Relaxed structures from a DFT study of O on S's site in free-standing monolayer MoSSe (Janus 2H)

They can include metastable forms and reference structures, such as a clean host or a free molecule. Learned potentials proposed many of the starting structures, and made any amorphous part.

A slab (Mo36OS35Se36, charge -2), relaxed in r2SCAN+rVV10:
108
Lattice="19.4219 0 0 -9.7109 16.8198 0 0 0 19" pbc="T T F"
Se -0.001 1.871 7.781
Se 3.237 1.883 7.951
Se 6.472 1.874 7.997
Se 9.71 1.873 8.009
Se 12.948 1.874 7.997
Se 16.184 1.883 7.951
Se -1.629 4.668 7.952
Se 1.627 4.667 7.952
Se 4.862 4.678 7.991
Se 8.094 4.675 8.011
Se 11.327 4.675 8.011
Se 14.558 4.678 7.992
Se -3.24 7.474 7.996
Se -0.001 7.48 7.979
Se 3.238 7.474 7.995
Se 6.475 7.479 8.01
Se 9.71 7.478 8.015
Se 12.946 7.479 8.01
Se -4.858 10.281 8.009
Se -1.621 10.281 8.001
Se 1.619 10.281 8.001
Se 4.856 10.28 8.008
Se 8.092 10.279 8.01
Se 11.329 10.28 8.011
Se -6.478 13.085 7.997
Se -3.238 13.084 8.002
Se -0.001 13.085 8.002
Se 3.237 13.084 8.001
Se 6.476 13.084 7.996
Se 9.711 13.077 7.991
Se -8.104 15.883 7.952
Se -4.855 15.887 7.982
Se -1.619 15.889 8.002
Se 1.617 15.889 8.003
Se 4.852 15.887 7.981
Se 8.101 15.882 7.952
Mo 3.213 0.016 9.641
Mo 16.205 0.015 9.641
Mo -0.002 0.091 9.582
Mo -1.544 2.761 9.581
Mo 1.542 2.761 9.581
Mo -0.001 5.584 9.641
Mo 6.462 0.006 9.68
Mo 9.71 0.003 9.691
Mo 12.957 0.006 9.68
Mo 4.835 2.807 9.668
Mo 8.085 2.804 9.693
Mo 11.335 2.805 9.693
Mo 14.586 2.807 9.669
Mo -3.229 5.59 9.668
Mo 3.227 5.59 9.667
Mo 6.469 5.607 9.692
Mo 9.71 5.609 9.7
Mo 12.951 5.607 9.692
Mo -4.851 8.407 9.692
Mo -1.617 8.401 9.679
Mo 1.615 8.401 9.678
Mo 4.85 8.406 9.692
Mo 8.091 8.413 9.7
Mo 11.33 8.413 9.7
Mo -6.477 11.223 9.693
Mo -3.238 11.216 9.691
Mo -0.001 11.214 9.688
Mo 3.236 11.216 9.69
Mo 6.475 11.222 9.692
Mo 9.71 11.222 9.692
Mo -8.105 14.036 9.669
Mo -4.864 14.027 9.68
Mo -1.621 14.02 9.689
Mo 1.619 14.019 9.688
Mo 4.863 14.026 9.679
Mo 8.103 14.035 9.668
O -0.002 1.873 10.611
S -1.586 4.6 11.15
S 1.584 4.6 11.149
S 3.156 1.88 11.151
S 6.446 1.872 11.198
S 9.71 1.871 11.21
S 12.973 1.872 11.199
S 16.265 1.879 11.151
S 4.836 4.664 11.196
S 8.085 4.671 11.213
S 11.335 4.671 11.214
S 14.584 4.663 11.196
S -0.001 7.442 11.182
S -3.224 7.454 11.197
S 3.223 7.454 11.197
S 6.467 7.474 11.213
S 9.71 7.478 11.219
S 12.954 7.475 11.213
S -4.855 10.282 11.209
S -1.618 10.27 11.202
S 1.616 10.27 11.201
S 4.853 10.281 11.208
S 8.091 10.289 11.213
S 11.329 10.289 11.213
S -6.489 13.108 11.198
S -3.246 13.091 11.203
S -0.001 13.084 11.206
S 3.245 13.091 11.202
S 6.486 13.107 11.198
S 9.71 13.107 11.196
S -4.889 15.907 11.183
S -1.629 15.892 11.203
S 1.627 15.891 11.203
S 4.886 15.905 11.182
S -8.142 15.955 11.151
S 8.138 15.953 11.15

A slab (Mo36OS35Se36, charge -2, net moment 2 μB), relaxed in r2SCAN+rVV10:
108
Lattice="19.4219 0 0 -9.7109 16.8198 0 0 0 19" pbc="T T F"
Se 0 1.868 7.779
Se 3.238 1.88 7.951
Se 6.473 1.872 7.997
Se 9.711 1.871 8.01
Se 12.948 1.872 7.997
Se 16.184 1.88 7.95
Se -1.629 4.667 7.95
Se 1.629 4.667 7.95
Se 4.863 4.676 7.992
Se 8.095 4.673 8.013
Se 11.327 4.673 8.013
Se 14.559 4.676 7.991
Se -3.24 7.473 7.997
Se 0 7.478 7.98
Se 3.239 7.473 7.997
Se 6.476 7.476 8.013
Se 9.711 7.475 8.018
Se 12.946 7.476 8.013
Se -4.857 10.277 8.01
Se -1.62 10.279 8.003
Se 1.62 10.279 8.002
Se 4.857 10.277 8.01
Se 8.092 10.276 8.013
Se 11.33 10.276 8.013
Se -6.477 13.081 7.997
Se -3.237 13.08 8.003
Se 0 13.082 8.003
Se 3.237 13.08 8.002
Se 6.477 13.08 7.997
Se 9.711 13.073 7.992
Se -8.102 15.878 7.95
Se -4.853 15.883 7.98
Se -1.618 15.886 8.003
Se 1.618 15.886 8.002
Se 4.853 15.883 7.98
Se 8.102 15.878 7.95
Mo 3.216 0.012 9.64
Mo 16.206 0.012 9.64
Mo 0 0.087 9.579
Mo -1.543 2.759 9.579
Mo 1.542 2.759 9.579
Mo 0 5.582 9.64
Mo 6.464 0.003 9.68
Mo 9.711 0 9.692
Mo 12.958 0.003 9.68
Mo 4.836 2.804 9.668
Mo 8.085 2.801 9.694
Mo 11.336 2.801 9.694
Mo 14.586 2.804 9.668
Mo 3.228 5.588 9.668
Mo 6.469 5.604 9.694
Mo 9.711 5.606 9.703
Mo 12.952 5.604 9.694
Mo 16.193 5.588 9.668
Mo -4.851 8.404 9.694
Mo -1.616 8.399 9.68
Mo 1.616 8.399 9.68
Mo 4.851 8.404 9.694
Mo 8.092 8.41 9.703
Mo 11.33 8.41 9.703
Mo -6.476 11.22 9.694
Mo -3.237 11.213 9.692
Mo 0 11.211 9.689
Mo 3.237 11.213 9.692
Mo 6.476 11.22 9.694
Mo 9.711 11.218 9.694
Mo -4.864 14.023 9.68
Mo -1.62 14.017 9.689
Mo 1.62 14.017 9.689
Mo 4.863 14.023 9.68
Mo 8.104 14.032 9.668
Mo 11.318 14.032 9.668
O 0 1.868 10.608
S 3.155 1.877 11.149
S 16.267 1.876 11.149
S -1.585 4.597 11.149
S 1.585 4.597 11.149
S -8.141 15.952 11.149
S 8.14 15.952 11.149
S 6.447 1.869 11.199
S 9.711 1.867 11.21
S 12.975 1.869 11.198
S 4.835 4.66 11.197
S 8.086 4.667 11.215
S 11.336 4.667 11.215
S 14.586 4.66 11.196
S 0 7.439 11.182
S -3.224 7.451 11.199
S 3.224 7.451 11.199
S 6.467 7.471 11.215
S 9.711 7.475 11.221
S 12.955 7.471 11.215
S -4.855 10.279 11.21
S -1.617 10.268 11.203
S 1.617 10.268 11.203
S 4.854 10.279 11.21
S 8.092 10.286 11.215
S 11.33 10.286 11.215
S -6.488 13.105 11.199
S -3.245 13.088 11.203
S 0 13.082 11.207
S 3.245 13.088 11.203
S 6.488 13.105 11.198
S 9.711 13.105 11.197
S -4.887 15.903 11.182
S -1.628 15.889 11.203
S 1.628 15.889 11.203
S 4.887 15.903 11.182

A slab (Mo36OS35Se36, charge +1, net moment 1 μB), relaxed in rev-vdW-DF2:
108
Lattice="19.416 0 0 -9.708 16.8147 0 0 0 19" pbc="T T F"
Se 0 1.868 7.775
Se 3.235 1.879 7.942
Se 16.181 1.879 7.939
Se -1.627 4.665 7.94
Se 1.627 4.664 7.941
Se -8.1 15.876 7.941
Se 8.1 15.876 7.94
Se 6.471 1.872 7.974
Se 9.707 1.872 7.98
Se 12.944 1.872 7.972
Se 4.86 4.674 7.972
Se 8.091 4.673 7.984
Se 11.324 4.673 7.983
Se 14.556 4.675 7.97
Se -3.238 7.471 7.973
Se 0 7.476 7.957
Se 3.238 7.471 7.974
Se 6.474 7.474 7.984
Se 9.708 7.473 7.987
Se 12.941 7.474 7.983
Se -4.857 10.275 7.98
Se -1.62 10.276 7.972
Se 1.62 10.275 7.972
Se 4.857 10.274 7.98
Se 8.091 10.273 7.983
Se 11.325 10.274 7.983
Se -6.475 13.078 7.974
Se -3.237 13.077 7.973
Se 0 13.078 7.972
Se 3.237 13.077 7.972
Se 6.475 13.077 7.973
Se 9.708 13.071 7.972
Se -4.851 15.879 7.959
Se -1.618 15.882 7.973
Se 1.617 15.882 7.972
Se 4.851 15.879 7.957
Mo 3.22 0.009 9.648
Mo 16.196 0.009 9.646
Mo 0 0.085 9.597
Mo -1.545 2.76 9.596
Mo 1.544 2.76 9.597
Mo 0 5.586 9.647
Mo 6.464 0.002 9.676
Mo 9.708 0.001 9.682
Mo 12.952 0.001 9.674
Mo 4.837 2.804 9.673
Mo 8.085 2.803 9.687
Mo 11.33 2.803 9.686
Mo 14.579 2.804 9.67
Mo -3.229 5.59 9.67
Mo 3.228 5.59 9.672
Mo 6.469 5.603 9.689
Mo 9.708 5.604 9.694
Mo 12.947 5.603 9.688
Mo -4.852 8.404 9.686
Mo -1.615 8.4 9.675
Mo 1.615 8.4 9.675
Mo 4.852 8.404 9.687
Mo 8.089 8.408 9.694
Mo 11.327 8.408 9.694
Mo -6.474 11.214 9.687
Mo -3.237 11.209 9.682
Mo 0 11.208 9.679
Mo 3.237 11.209 9.682
Mo 6.474 11.214 9.687
Mo 9.708 11.214 9.689
Mo -8.1 14.027 9.672
Mo -4.859 14.019 9.676
Mo -1.619 14.013 9.679
Mo 1.619 14.013 9.678
Mo 4.859 14.019 9.675
Mo 8.099 14.027 9.671
O 0 1.868 10.623
S 3.165 1.875 11.168
S 6.453 1.868 11.208
S 9.708 1.867 11.216
S 12.963 1.867 11.206
S 16.25 1.875 11.166
S -1.589 4.607 11.166
S 1.588 4.607 11.167
S 4.841 4.663 11.209
S 8.086 4.668 11.222
S 11.33 4.668 11.221
S 14.575 4.663 11.207
S 0 7.448 11.195
S -3.226 7.457 11.206
S 3.225 7.457 11.207
S 6.467 7.472 11.222
S 9.708 7.473 11.225
S 12.949 7.471 11.221
S -4.853 10.276 11.216
S -1.616 10.27 11.209
S 1.616 10.27 11.209
S 4.852 10.277 11.216
S 8.089 10.281 11.222
S 11.327 10.281 11.222
S -6.481 13.095 11.207
S -3.24 13.082 11.21
S 0 13.078 11.21
S 3.24 13.083 11.209
S 6.48 13.096 11.206
S 9.708 13.094 11.209
S -8.131 15.939 11.167
S -4.876 15.893 11.197
S -1.624 15.882 11.21
S 1.624 15.882 11.209
S 4.876 15.893 11.195
S 8.13 15.939 11.166

A slab (Mo36OS35Se36), relaxed in rev-vdW-DF2:
108
Lattice="19.416 0 0 -9.708 16.8147 0 0 0 19" pbc="T T F"
Se 0.002 1.869 7.77
Se 3.236 1.88 7.934
Se 16.183 1.88 7.929
Se -1.627 4.665 7.931
Se 1.627 4.664 7.933
Se -8.098 15.877 7.933
Se 8.103 15.875 7.93
Se 6.47 1.872 7.975
Se 9.708 1.871 7.984
Se 12.946 1.872 7.971
Se 4.86 4.674 7.968
Se 8.091 4.671 7.987
Se 11.324 4.672 7.985
Se 14.556 4.675 7.966
Se -3.238 7.47 7.973
Se 0 7.476 7.958
Se 3.238 7.471 7.974
Se 6.473 7.474 7.987
Se 9.708 7.473 7.991
Se 12.942 7.475 7.986
Se -4.856 10.275 7.985
Se -1.62 10.276 7.979
Se 1.619 10.276 7.979
Se 4.856 10.274 7.984
Se 8.09 10.273 7.986
Se 11.326 10.274 7.987
Se -6.475 13.078 7.975
Se -3.238 13.077 7.98
Se -0.001 13.078 7.981
Se 3.237 13.077 7.978
Se 6.476 13.077 7.972
Se 9.708 13.07 7.967
Se -4.851 15.879 7.96
Se -1.618 15.882 7.98
Se 1.617 15.882 7.978
Se 4.853 15.879 7.956
Mo 3.218 0.012 9.642
Mo 16.201 0.011 9.638
Mo 0.002 0.086 9.585
Mo -1.544 2.76 9.583
Mo 1.544 2.76 9.587
Mo -0.001 5.583 9.64
Mo 6.461 0.004 9.679
Mo 9.708 0.002 9.687
Mo 12.956 0.003 9.675
Mo 4.835 2.806 9.668
Mo 8.084 2.802 9.69
Mo 11.333 2.802 9.687
Mo 14.584 2.805 9.664
Mo 3.228 5.586 9.667
Mo 6.468 5.602 9.689
Mo 9.708 5.603 9.696
Mo 12.949 5.602 9.687
Mo 16.188 5.586 9.665
Mo -4.851 8.402 9.688
Mo -1.616 8.396 9.677
Mo 1.615 8.397 9.677
Mo 4.85 8.402 9.689
Mo 8.089 8.408 9.696
Mo 11.327 8.408 9.696
Mo -6.475 11.215 9.69
Mo -3.238 11.209 9.688
Mo 0 11.207 9.686
Mo 3.238 11.21 9.687
Mo 6.475 11.215 9.688
Mo 9.707 11.214 9.689
Mo -4.862 14.02 9.679
Mo -1.621 14.014 9.687
Mo 1.621 14.014 9.684
Mo 4.863 14.02 9.675
Mo 8.103 14.028 9.665
Mo 11.314 14.028 9.667
O 0.001 1.869 10.631
S 3.16 1.878 11.169
S 6.447 1.87 11.213
S 9.71 1.869 11.221
S 12.971 1.87 11.208
S 16.258 1.875 11.165
S -1.587 4.601 11.166
S 1.585 4.601 11.168
S 4.837 4.661 11.212
S 8.084 4.667 11.226
S 11.333 4.667 11.225
S 14.58 4.66 11.208
S -3.225 7.45 11.21
S -0.001 7.439 11.197
S 3.224 7.451 11.211
S 6.466 7.47 11.226
S 9.708 7.473 11.23
S 12.95 7.469 11.225
S -4.854 10.275 11.222
S -1.617 10.265 11.216
S 1.617 10.266 11.215
S 4.854 10.276 11.221
S 8.09 10.283 11.226
S 11.325 10.282 11.226
S -6.487 13.099 11.212
S -3.244 13.083 11.217
S 0.001 13.078 11.218
S 3.245 13.085 11.214
S 6.486 13.1 11.21
S 9.707 13.098 11.21
S -8.134 15.944 11.167
S -4.883 15.898 11.2
S -1.627 15.885 11.216
S 1.629 15.885 11.214
S 4.885 15.898 11.194
S 8.136 15.944 11.165
